Relaxed structures from a DFT study of Ge on Al's site in LaAlO3 (R-3c)

They can include metastable forms and reference structures, such as a clean host or a free molecule. Learned potentials proposed many of the starting structures, and made any amorphous part.

A periodic cell (Al31GeLa32O96, charge +1), relaxed in HSE06:
160
Lattice="0 0 -13.0697 0 -12.3752 4.3566 -10.7172 6.1876 4.3566" pbc="T T T"
Al -2.666 -1.554 -10.881
La -2.678 -4.645 -9.798
O -0.182 -4.642 -9.802
O -1.244 -2.163 -9.803
La -5.359 0 -9.76
O -2.865 -0.001 -9.812
Al 0 -3.094 -8.713
Al -2.681 1.546 -8.715
La -2.636 -10.812 -7.61
O -1.427 -8.654 -7.62
La -5.358 -6.182 -7.618
O -2.505 -6.185 -7.63
La -0.008 -6.188 -7.63
O -4.112 -4.019 -7.621
O -1.433 -3.709 -7.624
La -8.042 -1.549 -7.62
O -5.183 -1.544 -7.628
La -2.677 -1.549 -7.62
O -6.786 0.62 -7.624
O -1.43 0.617 -7.628
O -9.465 0.929 -7.623
O -4.111 0.926 -7.627
La -10.713 3.09 -7.618
O -7.859 3.096 -7.631
O -9.473 5.262 -7.617
Al -5.36 -9.266 -6.524
Al 0 -9.282 -6.535
Al -2.68 -4.641 -6.535
Al -5.359 0 -6.535
Al -0.001 0 -6.535
Al -8.038 4.64 -6.535
O -3.932 -9.901 -5.452
O -1.245 -5.263 -5.452
La -0.005 -3.091 -5.451
O -1.254 -10.209 -5.449
La -8.042 -7.728 -5.44
O -5.543 -7.733 -5.442
La -2.677 -7.732 -5.442
O -0.166 -7.737 -5.443
O -9.287 -5.567 -5.44
O -3.927 -5.574 -5.446
O -6.607 -5.257 -5.448
O -8.214 -3.092 -5.445
La -5.359 -3.098 -5.45
O -2.859 -3.097 -5.438
O -6.607 -0.927 -5.442
O -1.253 -0.93 -5.446
O -9.288 -0.618 -5.442
O -3.931 -0.62 -5.445
La -8.041 1.548 -5.45
O -5.535 1.543 -5.441
O -9.285 3.708 -5.445
Al -5.359 -6.188 -4.356
Al 0.001 -6.188 -4.356
Al -8.037 -1.547 -4.355
Al -2.681 -1.546 -4.355
Al -5.359 3.092 -4.355
La -5.359 -9.278 -3.263
O -2.503 -9.284 -3.268
La -0.006 -9.284 -3.262
O -4.111 -7.119 -3.265
O -6.791 -6.802 -3.267
O -1.43 -6.809 -3.273
O -10.552 -4.639 -3.27
La -8.041 -4.644 -3.271
O -5.175 -4.643 -3.271
La -2.676 -4.648 -3.273
O -6.786 -2.475 -3.261
O -1.431 -2.47 -3.261
O -9.464 -2.167 -3.264
O -4.113 -2.158 -3.256
O -7.853 0 -3.257
La -5.359 0 -3.309
O -2.503 0.004 -3.265
O -9.474 2.162 -3.267
O -4.114 2.16 -3.253
O -6.791 2.473 -3.264
O -10.536 4.641 -3.268
Al -2.68 -7.735 -2.178
Al -5.358 -3.109 -2.189
Al 0 -3.094 -2.178
Al -8.052 1.553 -2.189
La -2.676 -10.827 -1.093
O -0.182 -10.83 -1.088
O -3.926 -8.665 -1.082
O -6.606 -8.357 -1.092
O -1.247 -8.351 -1.092
La -10.709 -6.188 -1.083
O -8.213 -6.191 -1.083
La -5.36 -6.194 -1.094
O -2.858 -6.184 -1.092
La -0.004 -6.187 -1.085
O -6.605 -4.019 -1.09
O -1.255 -4.013 -1.088
O -9.291 -3.722 -1.093
O -3.936 -3.704 -1.085
La -8.081 -1.564 -1.103
La -2.643 -1.577 -1.103
O -5.565 -1.529 -1.076
O -0.17 -1.548 -1.089
O -9.275 0.619 -1.082
O -3.931 0.583 -1.077
O -6.576 0.942 -1.081
O -8.213 3.088 -1.089
Al 0 -9.282 0
Al -8.037 -4.64 0
Al -2.68 -4.64 0
Ge -5.359 0 0
Al -0.001 0 0
Al -8.038 4.639 0
O -1.431 -9.892 1.087
La -8.039 -7.731 1.085
O -5.185 -7.736 1.092
La -2.676 -7.728 1.083
O -6.783 -5.558 1.091
O -1.428 -5.567 1.087
O -9.464 -5.256 1.093
O -4.105 -5.266 1.09
O -7.856 -3.081 1.081
La -5.366 -3.14 1.103
O -2.505 -3.089 1.089
O -9.463 -0.927 1.093
O -4.141 -0.942 1.081
O -6.786 -0.583 1.077
O -1.443 -0.62 1.082
O -10.548 1.547 1.089
O -5.153 1.528 1.076
La -8.075 1.576 1.103
O -6.781 3.703 1.085
O -9.463 4.012 1.088
La -10.714 6.187 1.085
Al -2.667 -10.82 2.168
Al -5.359 -6.188 2.178
Al 0 -6.188 2.178
Al -8.051 -1.556 2.189
O -1.255 -11.449 3.263
O -2.862 -9.295 3.276
La -5.352 -9.236 3.254
O -6.613 -7.11 3.267
O -1.253 -7.12 3.264
O -9.29 -6.809 3.27
O -3.935 -6.817 3.266
La -8.042 -4.648 3.273
O -5.533 -4.639 3.265
O -9.287 -2.483 3.27
O -3.926 -2.474 3.264
O -6.604 -2.161 3.254
O -8.214 -0.005 3.265
O -6.604 2.158 3.257
O -9.287 2.469 3.261
Al -2.68 -7.735 4.357
Al -5.359 -3.093 4.355
Al -8.037 1.546 4.355
O -4.112 -8.357 5.447
O -7.86 -6.191 5.448
O -9.471 -4.025 5.449
O -6.791 -3.711 5.439
O -10.536 -1.545 5.444
Al -8.038 -4.641 6.535
La -10.712 -3.092 7.619

A periodic cell (Al31GeLa32O96, charge +1), relaxed in DD-r2SCAN (22.6% exact exchange):
160
Lattice="0 0 -13.0462 0 -12.3347 4.3487 -10.6821 6.1673 4.3487" pbc="T T T"
Al -2.659 -1.548 -10.861
La -2.67 -4.628 -9.78
O -0.145 -4.626 -9.784
O -1.261 -2.188 -9.784
O -2.82 0 -9.794
La -5.342 0 -9.742
Al -0.001 -3.084 -8.696
Al -2.673 1.542 -8.698
La -2.632 -10.775 -7.596
O -1.406 -8.597 -7.607
La -5.342 -6.161 -7.605
O -2.534 -6.166 -7.613
La -0.009 -6.166 -7.614
O -4.08 -3.974 -7.607
O -1.41 -3.73 -7.61
La -8.017 -1.543 -7.605
O -5.204 -1.539 -7.612
La -2.669 -1.544 -7.605
O -6.747 0.649 -7.61
O -1.408 0.647 -7.612
O -4.08 0.891 -7.613
La -10.679 3.08 -7.605
O -7.871 3.085 -7.615
O -9.424 5.276 -7.604
Al -0.001 -9.251 -6.522
Al -5.343 -9.236 -6.512
Al -2.672 -4.625 -6.522
Al -5.342 0 -6.522
Al -0.002 0 -6.522
Al -8.013 4.626 -6.522
O -1.268 -10.143 -5.437
O -3.939 -9.901 -5.442
La -8.016 -7.702 -5.43
O -5.487 -7.707 -5.433
La -2.67 -7.706 -5.431
O -0.132 -7.71 -5.434
O -9.277 -5.517 -5.431
O -3.934 -5.522 -5.435
O -6.605 -5.272 -5.437
O -1.261 -5.276 -5.44
O -8.151 -3.082 -5.434
La -5.343 -3.087 -5.439
O -2.814 -3.085 -5.429
La -0.006 -3.08 -5.439
O -6.605 -0.891 -5.431
O -1.268 -0.893 -5.434
O -9.277 -0.647 -5.431
O -3.938 -0.649 -5.434
La -8.016 1.544 -5.439
O -5.482 1.539 -5.432
O -9.275 3.73 -5.434
Al -5.342 -6.167 -4.348
Al 0 -6.168 -4.348
Al -8.012 -1.541 -4.346
Al -2.673 -1.541 -4.346
Al -5.343 3.083 -4.346
O -2.534 -9.253 -3.261
La -0.007 -9.253 -3.256
La -5.342 -9.247 -3.256
O -4.08 -7.063 -3.259
O -6.751 -6.813 -3.261
O -1.407 -6.818 -3.265
O -10.553 -4.624 -3.261
La -8.014 -4.628 -3.264
O -5.198 -4.627 -3.263
La -2.669 -4.632 -3.266
O -6.746 -2.433 -3.253
O -1.409 -2.431 -3.256
O -9.417 -2.192 -3.258
O -4.083 -2.184 -3.251
O -7.865 0 -3.25
La -5.342 0 -3.302
O -2.535 0.003 -3.256
O -9.425 2.188 -3.26
O -6.75 2.431 -3.256
O -10.541 4.626 -3.26
O -4.083 2.184 -3.248
Al -2.672 -7.709 -2.173
Al -5.341 -3.098 -2.184
Al -0.001 -3.083 -2.173
Al -8.026 1.548 -2.183
La -2.668 -10.791 -1.091
O -0.144 -10.794 -1.085
O -3.934 -8.604 -1.08
O -6.605 -8.361 -1.088
O -1.264 -8.356 -1.089
La -10.676 -6.168 -1.081
O -8.151 -6.168 -1.082
La -5.343 -6.173 -1.09
O -2.813 -6.163 -1.089
La -0.005 -6.167 -1.082
O -6.603 -3.971 -1.086
O -1.269 -3.968 -1.085
O -9.279 -3.738 -1.089
O -3.942 -3.723 -1.082
La -8.053 -1.559 -1.1
La -2.637 -1.568 -1.1
O -5.504 -1.522 -1.073
O -0.136 -1.542 -1.087
O -9.264 0.649 -1.08
O -3.942 0.619 -1.072
O -6.578 0.901 -1.075
O -8.149 3.078 -1.086
Al -0.001 -9.251 0.001
Al -8.012 -4.625 0.001
Al -2.672 -4.624 0.001
Ge -5.342 0 0.001
Al -0.003 0.001 0.001
Al -8.013 4.624 0.001
O -1.408 -9.894 1.086
La -8.015 -7.706 1.085
O -5.205 -7.711 1.091
La -2.667 -7.703 1.083
O -6.744 -5.51 1.089
O -1.407 -5.516 1.087
O -9.417 -5.271 1.091
O -4.076 -5.278 1.088
O -7.867 -3.072 1.082
La -5.348 -3.127 1.102
O -2.536 -3.078 1.089
O -9.413 -0.892 1.091
O -4.107 -0.901 1.078
O -6.743 -0.62 1.074
O -1.42 -0.649 1.082
O -10.549 1.542 1.089
O -5.181 1.522 1.075
La -8.048 1.568 1.102
O -6.743 3.723 1.084
O -9.416 3.968 1.087
Al -2.66 -10.785 2.165
Al -5.343 -6.167 2.175
Al -0.001 -6.167 2.175
Al -8.025 -1.55 2.186
La -5.337 -9.207 3.249
O -1.272 -11.443 3.26
O -2.818 -9.262 3.269
O -6.609 -7.057 3.262
O -1.269 -7.064 3.26
O -9.278 -6.819 3.264
O -3.941 -6.825 3.261
La -8.017 -4.631 3.268
O -5.48 -4.624 3.26
O -9.276 -2.441 3.265
O -3.935 -2.432 3.258
O -6.602 -2.184 3.25
O -8.15 -0.003 3.258
O -6.602 2.184 3.253
O -9.276 2.431 3.258
Al -2.673 -7.71 4.35
Al -5.342 -3.082 4.348
Al -8.012 1.541 4.348
O -4.081 -8.364 5.437
La -10.68 -6.167 5.433
O -7.872 -6.171 5.44
O -9.421 -3.979 5.44
O -6.751 -3.731 5.431
O -10.541 -1.541 5.437
O -9.417 0.893 5.436
Al -8.013 -4.625 6.524
La -10.678 -3.081 7.607

A periodic cell (Al31GeLa32O96, charge +1), relaxed in r2SCAN:
160
Lattice="0 0 -13.1111 0 -12.3986 4.3704 -10.7375 6.1993 4.3704" pbc="T T T"
Al -2.67 -1.557 -10.914
La -2.683 -4.653 -9.829
O -0.159 -4.648 -9.835
O -1.26 -2.186 -9.831
La -5.37 0 -9.792
O -2.847 0.001 -9.845
Al -0.001 -3.1 -8.74
Al -2.686 1.55 -8.742
La -0.008 -6.199 -7.653
O -6.787 0.64 -7.65
O -1.421 0.638 -7.653
O -4.107 0.906 -7.651
O -7.898 3.1 -7.651
La -2.644 -10.832 -7.634
O -1.418 -8.653 -7.647
La -5.369 -6.193 -7.643
O -2.533 -6.199 -7.65
O -4.107 -4.007 -7.647
O -1.423 -3.739 -7.649
La -8.057 -1.552 -7.643
La -2.682 -1.552 -7.643
O -5.216 -1.549 -7.649
La -10.733 3.096 -7.643
O -9.478 5.291 -7.644
Al -0.001 -9.299 -6.555
Al -2.685 -4.649 -6.555
Al -5.37 0 -6.555
Al -0.001 0 -6.555
Al -8.054 4.649 -6.555
Al -5.371 -9.283 -6.543
O -1.268 -10.206 -5.464
O -3.953 -9.939 -5.467
La -8.057 -7.742 -5.457
O -5.53 -7.745 -5.462
La -2.683 -7.746 -5.459
O -0.145 -7.749 -5.463
O -9.319 -5.555 -5.457
O -3.948 -5.561 -5.462
O -6.633 -5.286 -5.462
O -1.261 -5.291 -5.466
O -8.207 -3.096 -5.464
La -5.37 -3.103 -5.467
O -2.841 -3.1 -5.459
La -0.006 -3.096 -5.467
O -6.633 -0.906 -5.459
O -1.268 -0.908 -5.462
O -9.318 -0.638 -5.457
O -3.952 -0.64 -5.46
O -5.523 1.549 -5.461
La -8.057 1.552 -5.467
O -9.316 3.739 -5.461
Al -5.37 -6.199 -4.37
Al 0 -6.2 -4.37
Al -8.053 -1.549 -4.368
Al -2.686 -1.549 -4.368
Al -5.37 3.099 -4.368
La -5.369 -9.295 -3.273
O -2.532 -9.303 -3.275
La -0.007 -9.301 -3.273
O -4.106 -7.113 -3.277
O -6.791 -6.838 -3.277
O -1.421 -6.844 -3.282
La -8.056 -4.653 -3.281
O -5.209 -4.654 -3.278
La -2.682 -4.656 -3.283
O -10.594 -4.65 -3.276
O -6.786 -2.46 -3.273
O -1.421 -2.456 -3.274
O -9.471 -2.193 -3.275
O -4.109 -2.185 -3.268
O -7.892 -0.001 -3.265
La -5.37 0 -3.318
O -2.532 0.002 -3.271
O -9.48 2.186 -3.279
O -4.109 2.183 -3.267
O -6.791 2.455 -3.274
O -10.58 4.648 -3.275
Al -2.685 -7.749 -2.185
Al -5.368 -3.116 -2.196
Al -0.001 -3.1 -2.185
Al -8.069 1.557 -2.196
La -2.682 -10.847 -1.097
O -0.159 -10.848 -1.094
O -3.947 -8.658 -1.086
O -6.632 -8.391 -1.092
O -1.263 -8.386 -1.093
La -10.731 -6.2 -1.087
O -8.206 -6.199 -1.09
La -5.37 -6.205 -1.096
O -2.84 -6.194 -1.097
La -0.005 -6.199 -1.088
O -6.631 -4.003 -1.092
O -1.269 -3.999 -1.09
O -9.321 -3.745 -1.093
O -3.956 -3.73 -1.086
La -8.095 -1.566 -1.106
La -2.65 -1.577 -1.106
O -5.549 -1.532 -1.084
O -0.149 -1.548 -1.095
O -9.306 0.643 -1.085
O -3.951 0.612 -1.08
O -6.607 0.923 -1.082
O -8.206 3.096 -1.095
Al -0.001 -9.299 0.001
Al -8.053 -4.649 0.001
Al -2.685 -4.648 0.001
Ge -5.369 0 0.001
Al -0.002 0.001 0.001
Al -8.054 4.648 0.001
O -1.421 -9.934 1.09
O -5.218 -7.752 1.098
La -8.056 -7.746 1.089
La -2.681 -7.743 1.088
O -6.784 -5.551 1.093
O -1.419 -5.558 1.089
O -9.471 -5.289 1.095
O -4.102 -5.296 1.093
O -7.895 -3.09 1.089
La -5.376 -3.144 1.107
O -2.533 -3.096 1.096
O -9.469 -0.91 1.094
O -4.133 -0.923 1.083
O -6.787 -0.612 1.082
O -1.433 -0.643 1.086
O -10.59 1.548 1.096
O -5.19 1.532 1.085
La -8.089 1.577 1.107
O -6.783 3.73 1.088
O -9.47 3.999 1.091
Al -2.672 -10.839 2.174
Al -5.369 -6.199 2.186
Al 0 -6.199 2.186
Al -8.067 -1.559 2.197
O -1.27 -11.488 3.277
La -5.363 -9.255 3.265
O -2.845 -9.308 3.282
O -6.637 -7.102 3.278
O -1.268 -7.11 3.276
O -9.32 -6.841 3.282
O -3.955 -6.847 3.279
La -8.058 -4.656 3.284
O -5.521 -4.646 3.274
O -9.318 -2.464 3.282
O -3.948 -2.455 3.275
O -6.63 -2.183 3.268
O -8.207 -0.002 3.272
O -6.63 2.185 3.269
O -9.318 2.456 3.275
Al -2.686 -7.75 4.371
Al -5.369 -3.099 4.369
Al -8.053 1.549 4.369
O -4.108 -8.396 5.464
La -10.734 -6.199 5.46
O -7.899 -6.205 5.469
O -9.476 -4.013 5.464
O -6.792 -3.741 5.457
O -10.581 -1.55 5.465
O -9.471 0.908 5.463
Al -8.054 -4.649 6.556
La -10.732 -3.097 7.644
